Relaxed structures from a DFT study of the step N-MoCl4* + NH3 → N-MoCl3(NH2)* + HCl (earlier: MoCl5 binds at N-H and loses Cl as HCl; one surface proton had also moved) on β-Si3N4(0001) with 6.0 NH2 and 6.0 NH per nm²

They can include metastable forms, forms that only their symmetry keeps from distorting, and reference structures, such as a clean host or a free molecule. Many lattices were held, and may come from another functional. Learned potentials proposed many of the starting structures, and made any amorphous part.

A slab (3 Cl, 46 H, 1 Mo, 70 N and 45 Si atoms, net moment 1 μB), relaxed in r2SCAN+rVV10 with the first 60 atoms held:
165
Lattice="13.1581 0 0 -6.5791 11.3953 0 0 0 21" pbc="T T F"
H 10.907 0.976 4.75
H 6.859 1.361 4.75
H 1.971 1.461 4.75
H 4.328 4.775 4.75
H 0.28 5.159 4.75
H 8.55 5.26 4.75
H -2.251 8.573 4.75
H 6.859 8.958 4.75
H 1.971 9.058 4.75
H 4.546 1.866 5.11
H -0.657 2.727 5.11
H 9.268 3.005 5.109
H -2.033 5.664 5.11
H 5.922 6.525 5.11
H 2.69 6.803 5.109
H 4.546 9.463 5.11
H -0.657 10.323 5.11
H -3.89 10.602 5.109
N 8.772 0 5.947
Si 10.487 0.212 5.947
Si 7.731 1.378 5.947
Si 1.52 2.207 5.947
N -0.203 2.392 5.947
N 4.609 2.426 5.947
N 8.752 2.779 5.947
N 2.193 3.798 5.947
Si 3.908 4.011 5.947
Si 1.152 5.177 5.947
Si 8.099 6.006 5.947
N -1.97 6.225 5.947
N 6.376 6.19 5.947
N 2.173 6.577 5.947
N -4.386 7.597 5.947
Si -2.672 7.809 5.947
Si 7.731 8.975 5.947
Si 1.52 9.804 5.947
N -0.203 9.989 5.947
N 4.609 10.023 5.947
N -4.406 10.375 5.947
N 4.386 0 7.399
N 10.985 1.02 7.399
N 1.97 1.372 7.399
N 6.782 1.406 7.399
Si 5.059 1.591 7.399
Si -1.152 2.42 7.399
Si 9.251 3.586 7.399
N -2.193 3.798 7.399
N 4.406 4.818 7.399
N 0.203 5.205 7.399
N 8.549 5.171 7.399
Si -1.52 5.39 7.399
Si 5.427 6.218 7.399
Si 2.672 7.384 7.399
N 4.386 7.597 7.399
N -2.173 8.617 7.399
N 1.97 8.969 7.399
N 6.782 9.003 7.399
Si 5.059 9.188 7.399
Si -1.152 10.017 7.399
Si -3.908 11.183 7.399
N -0.219 2.397 8.848
N 4.614 2.411 8.845
N 8.754 2.792 8.84
Si 1.166 5.191 8.846
Si 8.085 6.009 8.848
N 6.362 6.187 8.847
N 2.181 6.592 8.845
N -0.217 9.985 8.843
N 4.622 10.009 8.845
N -4.392 10.385 8.845
N 8.774 0 8.87
Si 10.494 0.198 8.854
Si 7.736 1.385 8.851
Si 1.508 2.207 8.854
N 2.19 3.8 8.875
Si 3.914 3.998 8.855
N -1.975 6.209 8.852
N -4.384 7.6 8.875
Si -2.67 7.807 8.851
Si 7.737 8.99 8.852
Si 1.51 9.806 8.851
N 10.99 0.997 10.305
N 1.954 1.374 10.304
N 6.794 1.414 10.301
Si 5.076 1.591 10.312
Si -1.16 2.39 10.313
Si 9.231 3.591 10.303
N 4.409 4.799 10.305
N 0.209 5.234 10.307
N 8.559 5.187 10.299
Si -1.498 5.335 10.257
Si 5.41 6.2 10.309
Si 2.673 7.407 10.306
N -2.147 8.589 10.312
N 1.96 8.976 10.297
N 6.8 9.009 10.305
Si 5.08 9.185 10.311
Si -1.146 10.015 10.311
Si -3.907 11.199 10.308
N 10.956 3.783 10.394
N 4.391 7.597 10.397
N -2.188 11.394 10.4
N -0.149 2.423 11.683
N 4.577 2.461 11.691
N 8.744 2.721 11.682
N 6.415 6.19 11.691
N 2.171 6.53 11.68
N -0.144 10.003 11.69
N 4.585 10.054 11.693
N -4.391 10.3 11.677
Si 10.484 0.225 11.78
Si 7.72 1.352 11.769
Si 1.545 2.201 11.778
Si 3.907 4.03 11.786
Si 1.18 5.155 11.753
Si 8.098 5.994 11.767
N -2.013 6.206 11.752
Si -2.708 7.893 11.781
Si 7.721 8.951 11.772
Si 1.557 9.801 11.772
N 8.779 0.001 11.904
N 2.198 3.792 11.888
N 8.779 7.579 11.9
H -2.691 5.597 12.274
H 4.179 1.836 12.394
H 9.513 2.659 12.353
H -1.186 6.165 12.391
H 2.894 6.535 12.4
H 6.056 6.821 12.407
H 4.168 9.422 12.38
H -3.697 10.346 12.421
H -0.482 10.672 12.385
H -0.565 2.893 12.483
N 8.76 5.178 13.115
N 0.159 5.265 13.149
N 10.883 1.134 13.18
N 6.726 1.265 13.17
N 2.112 1.381 13.179
N 4.282 4.923 13.198
N -2.186 8.66 13.206
N 6.748 8.86 13.183
N 2.161 8.993 13.161
H 1.747 0.45 13.328
H 8.536 4.21 13.291
H -1.204 8.891 13.293
H 6.07 2.012 13.351
H 1.77 8.095 13.415
H 6.076 9.596 13.351
H 11.834 1.323 13.46
H 5.236 5.086 13.479
H 7.188 0.966 14.018
H 10.312 0.966 13.998
H 1.96 1.933 14.018
H 3.652 4.796 13.986
H 8.966 5.681 13.967
H 7.235 8.602 14.032
H 2.176 9.574 13.991
H -2.512 8.231 14.066
Mo 0.096 5.221 14.897
Cl -0.203 2.895 15.322
Cl -2.166 5.566 15.536
Cl 0.476 7.473 15.53
N 1.889 4.912 15.637
H 2.144 4.01 16.022
H 2.404 5.67 16.069

A slab (3 Cl, 46 H, 1 Mo, 70 N and 45 Si atoms, net moment 1 μB), relaxed in rev-vdW-DF2 with the first 60 atoms held:
165
Lattice="13.1581 0 0 -6.5791 11.3953 0 0 0 21" pbc="T T F"
H 10.907 0.976 4.75
H 6.859 1.361 4.75
H 1.971 1.461 4.75
H 4.328 4.775 4.75
H 0.28 5.159 4.75
H 8.55 5.26 4.75
H -2.251 8.573 4.75
H 6.859 8.958 4.75
H 1.971 9.058 4.75
H 4.546 1.866 5.11
H -0.657 2.727 5.11
H 9.268 3.005 5.109
H -2.033 5.664 5.11
H 5.922 6.525 5.11
H 2.69 6.803 5.109
H 4.546 9.463 5.11
H -0.657 10.323 5.11
H -3.89 10.602 5.109
N 8.772 0 5.947
Si 10.487 0.212 5.947
Si 7.731 1.378 5.947
Si 1.52 2.207 5.947
N -0.203 2.392 5.947
N 4.609 2.426 5.947
N 8.752 2.779 5.947
N 2.193 3.798 5.947
Si 3.908 4.011 5.947
Si 1.152 5.177 5.947
Si 8.099 6.006 5.947
N -1.97 6.225 5.947
N 6.376 6.19 5.947
N 2.173 6.577 5.947
N -4.386 7.597 5.947
Si -2.672 7.809 5.947
Si 7.731 8.975 5.947
Si 1.52 9.804 5.947
N -0.203 9.989 5.947
N 4.609 10.023 5.947
N -4.406 10.375 5.947
N 4.386 0 7.399
N 10.985 1.02 7.399
N 1.97 1.372 7.399
N 6.782 1.406 7.399
Si 5.059 1.591 7.399
Si -1.152 2.42 7.399
Si 9.251 3.586 7.399
N -2.193 3.798 7.399
N 4.406 4.818 7.399
N 0.203 5.205 7.399
N 8.549 5.171 7.399
Si -1.52 5.39 7.399
Si 5.427 6.218 7.399
Si 2.672 7.384 7.399
N 4.386 7.597 7.399
N -2.173 8.617 7.399
N 1.97 8.969 7.399
N 6.782 9.003 7.399
Si 5.059 9.188 7.399
Si -1.152 10.017 7.399
Si -3.908 11.183 7.399
N 8.774 0 8.888
Si 10.496 0.204 8.869
Si 7.729 1.384 8.867
Si 1.512 2.201 8.87
N -0.219 2.399 8.86
N 4.612 2.41 8.857
N 8.755 2.791 8.852
N 2.19 3.8 8.894
Si 3.917 4.004 8.872
Si 1.158 5.191 8.864
Si 8.089 6.004 8.864
N -1.977 6.209 8.863
N 6.362 6.189 8.859
N 2.182 6.591 8.857
N -4.384 7.6 8.894
Si -2.667 7.814 8.867
Si 7.73 8.988 8.868
Si 1.514 9.8 8.867
N -0.217 9.987 8.855
N 4.621 10.009 8.858
N -4.39 10.384 8.857
N 10.995 0.996 10.334
N 1.949 1.369 10.334
N 6.793 1.418 10.33
Si 5.069 1.597 10.338
Si -1.151 2.393 10.337
Si 9.229 3.581 10.328
N 4.414 4.796 10.334
N 0.209 5.241 10.338
N 8.557 5.184 10.329
Si -1.505 5.344 10.284
Si 5.419 6.203 10.335
Si 2.671 7.398 10.331
N -2.141 8.587 10.341
N 1.957 8.973 10.327
N 6.8 9.014 10.335
Si 5.074 9.192 10.337
Si -1.137 10.016 10.337
Si -3.909 11.19 10.333
N 10.957 3.783 10.417
N 4.392 7.598 10.419
N -2.188 11.393 10.423
N -0.153 2.428 11.729
N 4.577 2.454 11.74
N 8.75 2.723 11.729
N 6.409 6.192 11.739
N 2.179 6.534 11.728
N -0.149 10.005 11.739
N 4.587 10.048 11.742
N -4.383 10.299 11.724
Si 10.491 0.23 11.824
Si 7.713 1.353 11.813
Si 1.548 2.194 11.823
Si 3.915 4.036 11.831
Si 1.175 5.156 11.8
Si 8.099 5.985 11.81
N -2.013 6.201 11.8
Si -2.701 7.897 11.826
Si 7.715 8.951 11.816
Si 1.559 9.792 11.817
N 2.2 3.791 11.936
N 8.78 7.576 11.947
N 8.78 -0.001 11.952
H -2.706 5.587 12.322
H 4.15 1.821 12.436
H 9.54 2.64 12.39
H -1.177 6.141 12.448
H 2.931 6.514 12.434
H 6.057 6.855 12.446
H 4.14 9.408 12.42
H -0.481 10.702 12.425
H -0.57 2.937 12.517
H -3.661 10.322 12.456
N 10.879 1.158 13.231
N 6.711 1.251 13.224
N 2.13 1.369 13.23
N 4.281 4.946 13.25
N 8.782 5.165 13.163
N 0.15 5.262 13.206
N 6.732 8.846 13.236
N 2.182 8.983 13.214
H 8.558 4.186 13.333
N -2.191 8.682 13.26
H -1.202 8.922 13.349
H 1.783 0.419 13.368
H 6.034 1.993 13.398
H 6.045 9.582 13.4
H 11.838 1.354 13.516
H 5.243 5.123 13.529
H 1.798 8.073 13.469
H 3.651 4.8 14.047
H 8.966 5.674 14.028
H 2.186 9.574 14.049
H 7.19 0.971 14.08
H 10.307 0.963 14.054
H 1.956 1.916 14.08
H -2.522 8.245 14.126
H 7.234 8.602 14.092
Mo 0.099 5.215 14.969
Cl -0.171 2.885 15.398
Cl -2.16 5.538 15.634
Cl 0.472 7.468 15.603
N 1.904 4.919 15.706
H 2.174 4.012 16.092
H 2.425 5.688 16.135

A slab (3 Cl, 46 H, 1 Mo, 70 N and 45 Si atoms, net moment 1 μB), relaxed in PBEsol with the first 60 atoms held:
165
Lattice="13.1581 0 0 -6.5791 11.3953 0 0 0 21" pbc="T T F"
H 10.907 0.976 4.75
H 6.859 1.361 4.75
H 1.971 1.461 4.75
H 4.328 4.775 4.75
H 0.28 5.159 4.75
H 8.55 5.26 4.75
H -2.251 8.573 4.75
H 6.859 8.958 4.75
H 1.971 9.058 4.75
H 4.546 1.866 5.11
H -0.657 2.727 5.11
H 9.268 3.005 5.109
H -2.033 5.664 5.11
H 5.922 6.525 5.11
H 2.69 6.803 5.109
H 4.546 9.463 5.11
H -0.657 10.323 5.11
H -3.89 10.602 5.109
N 8.772 0 5.947
Si 10.487 0.212 5.947
Si 7.731 1.378 5.947
Si 1.52 2.207 5.947
N -0.203 2.392 5.947
N 4.609 2.426 5.947
N 8.752 2.779 5.947
N 2.193 3.798 5.947
Si 3.908 4.011 5.947
Si 1.152 5.177 5.947
Si 8.099 6.006 5.947
N -1.97 6.225 5.947
N 6.376 6.19 5.947
N 2.173 6.577 5.947
N -4.386 7.597 5.947
Si -2.672 7.809 5.947
Si 7.731 8.975 5.947
Si 1.52 9.804 5.947
N -0.203 9.989 5.947
N 4.609 10.023 5.947
N -4.406 10.375 5.947
N 4.386 0 7.399
N 10.985 1.02 7.399
N 1.97 1.372 7.399
N 6.782 1.406 7.399
Si 5.059 1.591 7.399
Si -1.152 2.42 7.399
Si 9.251 3.586 7.399
N -2.193 3.798 7.399
N 4.406 4.818 7.399
N 0.203 5.205 7.399
N 8.549 5.171 7.399
Si -1.52 5.39 7.399
Si 5.427 6.218 7.399
Si 2.672 7.384 7.399
N 4.386 7.597 7.399
N -2.173 8.617 7.399
N 1.97 8.969 7.399
N 6.782 9.003 7.399
Si 5.059 9.188 7.399
Si -1.152 10.017 7.399
Si -3.908 11.183 7.399
N 8.756 2.786 8.846
N -0.215 9.99 8.849
N 8.772 0 8.889
Si 10.494 0.203 8.862
Si 7.728 1.383 8.861
Si 1.514 2.202 8.864
N -0.215 2.4 8.853
N 4.608 2.411 8.852
N 2.191 3.8 8.893
Si 3.916 4.005 8.866
Si 1.159 5.189 8.857
Si 8.09 6.004 8.857
N -1.981 6.211 8.857
N 6.365 6.19 8.854
N 2.183 6.587 8.851
N -4.385 7.599 8.893
Si -2.668 7.815 8.861
Si 7.731 8.987 8.861
Si 1.514 9.801 8.861
N 4.618 10.009 8.853
N -4.39 10.381 8.852
N 11.003 0.995 10.32
N 1.944 1.361 10.322
N 6.785 1.427 10.317
Si 5.061 1.599 10.331
Si -1.149 2.397 10.325
Si 9.234 3.574 10.319
N 4.424 4.798 10.322
N 0.202 5.244 10.322
N 8.554 5.172 10.314
Si -1.512 5.345 10.275
Si 5.427 6.206 10.331
Si 2.677 7.393 10.321
N -2.134 8.59 10.327
N 1.956 8.965 10.313
N 6.796 9.022 10.323
Si 5.069 9.192 10.33
Si -1.135 10.022 10.328
Si -3.908 11.184 10.325
N 10.957 3.781 10.404
N 4.395 7.596 10.412
N -2.19 11.394 10.415
N -0.153 2.437 11.715
N 4.55 2.451 11.731
N 8.768 2.707 11.719
N 6.42 6.206 11.735
N 2.194 6.523 11.712
N -0.145 10.029 11.726
N 4.568 10.04 11.734
N -4.37 10.289 11.718
Si 10.489 0.23 11.8
Si 7.714 1.348 11.789
Si 1.547 2.199 11.8
Si 3.902 4.041 11.808
Si 1.17 5.161 11.775
Si 8.111 5.988 11.786
N -2.02 6.194 11.783
Si -2.689 7.885 11.804
Si 7.723 8.943 11.791
Si 1.56 9.795 11.794
N 2.191 3.796 11.92
N -4.369 7.575 11.93
N 2.202 11.394 11.943
H 9.59 2.551 12.339
H -2.754 5.591 12.296
H 4.041 1.825 12.388
H -1.186 6.094 12.445
H 2.987 6.417 12.376
H 6.122 6.95 12.397
H 4.038 9.409 12.373
H -3.598 10.227 12.404
H -0.426 10.799 12.369
H -0.546 2.993 12.485
N 8.837 5.145 13.097
H 1.874 0.373 13.232
N 6.674 1.24 13.162
N 10.875 1.186 13.184
N 2.145 1.359 13.182
H 5.939 1.948 13.24
H 8.656 4.141 13.176
N 4.26 4.982 13.2
N 0.135 5.285 13.17
N -2.171 8.709 13.205
N 6.701 8.823 13.174
H -1.196 9.03 13.194
N 2.195 8.968 13.168
H 5.956 9.522 13.242
H 1.872 8.014 13.345
H 11.838 1.42 13.43
H 5.22 5.23 13.431
H 10.343 0.962 14.026
H 3.654 4.829 14.017
H 8.995 5.598 14
H 2.129 9.505 14.036
H 7.126 1.047 14.056
H 1.9 1.841 14.057
H -2.401 8.263 14.099
H 7.172 8.667 14.066
Mo 0.109 5.218 14.928
Cl -0.154 2.899 15.323
N 1.908 4.902 15.637
Cl -2.121 5.542 15.614
Cl 0.511 7.43 15.592
H 2.167 3.983 16.005
H 2.421 5.662 16.091
